Relaxed crystal structures

Sc3BC3 (Cmcm), relaxed in r2SCAN:
{"group": "Cmcm", "cell": {"a": 4.735, "b": 4.745, "c": 15.336}, "sites": [["B", "4a", 0, 0, 0], ["Sc", "4c", 0, 0.0643, 0.25], ["C", "4c", 0, 0.5665, 0.25], ["Sc", "8f", 0, 0.5596, 0.1087], ["C", "8f", 0, 0.0666, 0.0921]]}

Sc3C4 (Cmcm), relaxed in r2SCAN:
{"group": "Cmcm", "cell": {"a": 4.734, "b": 4.735, "c": 15.07}, "sites": [["C", "4a", 0, 0, 0], ["Sc", "4c", 0, 0.0295, 0.25], ["C", "4c", 0, 0.5307, 0.25], ["Sc", "8f", 0, 0.5295, 0.1087], ["C", "8f", 0, 0.0289, 0.0893]]}

CaSc2BC3 (Cmcm), relaxed in r2SCAN:
{"group": "Cmcm", "cell": {"a": 4.853, "b": 4.992, "c": 15.439}, "sites": [["B", "4a", 0, 0, 0], ["Ca", "4c", 0, 0.1198, 0.25], ["C", "4c", 0, 0.6232, 0.25], ["Sc", "8f", 0, 0.6054, 0.1026], ["C", "8f", 0, 0.1412, 0.0815]]}

V4C2P (Cmcm), relaxed in r2SCAN:
{"group": "Cmcm", "cell": {"a": 3.063, "b": 9.691, "c": 10.055}, "sites": [["V", "4a", 0, 0, 0], ["V", "4c", 0, 0.4304, 0.25], ["V", "8f", 0, 0.2643, 0.6109], ["P", "4c", 0, 0.1102, 0.25], ["C", "8f", 0, 0.3648, 0.0616]]}

Sc2ZrC4 (P4/mmm), relaxed in r2SCAN:
{"group": "P4/mmm", "cell": {"a": 3.34, "c": 7.502}, "sites": [["Sc", "2g", 0, 0, 0.2892], ["Zr", "1c", 0.5, 0.5, 0], ["C", "1a", 0, 0, 0], ["C", "1d", 0.5, 0.5, 0.5], ["C", "2h", 0.5, 0.5, 0.3176]]}

LiNi2H4 (Cmcm), relaxed in r2SCAN:
{"group": "Cmcm", "cell": {"a": 2.598, "b": 8.629, "c": 8.006}, "sites": [["H", "4a", 0, 0, 0], ["H", "4c", 0, 0.4416, 0.25], ["H", "8f", 0, 0.2567, 0.6046], ["Li", "4c", 0, 0.0933, 0.25], ["Ni", "8f", 0, 0.3653, 0.0659]]}

LiPd2H4 (Cmcm), relaxed in r2SCAN:
{"group": "Cmcm", "cell": {"a": 2.859, "b": 9.529, "c": 8.48}, "sites": [["H", "4a", 0, 0, 0], ["H", "4c", 0, 0.457, 0.25], ["H", "8f", 0, 0.2591, 0.6018], ["Li", "4c", 0, 0.0913, 0.25], ["Pd", "8f", 0, 0.3669, 0.0689]]}

MgNi2H4 (Cmcm), relaxed in PBEsol:
{"group": "Cmcm", "cell": {"a": 2.85, "b": 8.627, "c": 7.918}, "sites": [["H", "4a", 0, 0, 0], ["H", "4c", 0, 0.4216, 0.25], ["H", "8f", 0, 0.2428, 0.6055], ["Mg", "4c", 0, 0.0939, 0.25], ["Ni", "8f", 0, 0.3645, 0.0551]]}
